Relaxed crystal structures

Sc10Sb3Te3 (P-62m), relaxed in r2SCAN+rVV10:
{"group": "P-62m", "cell": {"a": 8.472, "c": 5.817}, "sites": [["Sc", "3f", 0.2519, 0, 0], ["Sc", "3g", 0.7476, 0, 0.5], ["Sc", "4h", "1/3", "2/3", 0.2512], ["Sb", "3f", 0.6161, 0, 0], ["Te", "3g", 0.3829, 0, 0.5]]}

Sc10Sb3Te3 (P21/m), relaxed in r2SCAN+rVV10:
{"group": "P2_1/m", "cell": {"a": 11.046, "b": 8.706, "c": 7.627, "beta": 89.91}, "sites": [["Sc", "4f", 0.064, 0.0629, 0.6913], ["Sc", "4f", 0.5664, 0.0626, 0.8127], ["Sc", "2e", 0.2274, 0.25, 0.3275], ["Sc", "2e", 0.7293, 0.25, 0.1676], ["Sc", "2e", 0.2879, 0.25, 0.85], ["Sc", "2e", 0.7917, 0.25, 0.6639], ["Sc", "2e", 0.505, 0.25, 0.4768], ["Sc", "2e", 0.0042, 0.25, 1.0204], ["Sb", "4f", 0.1735, 0.9921, 0.0665], ["Te", "4f", 0.6749, 0.9897, 0.435], ["Te", "2e", 0.973, 0.25, 0.3993], ["Sb", "2e", 0.4754, 0.25, 0.1017]]}
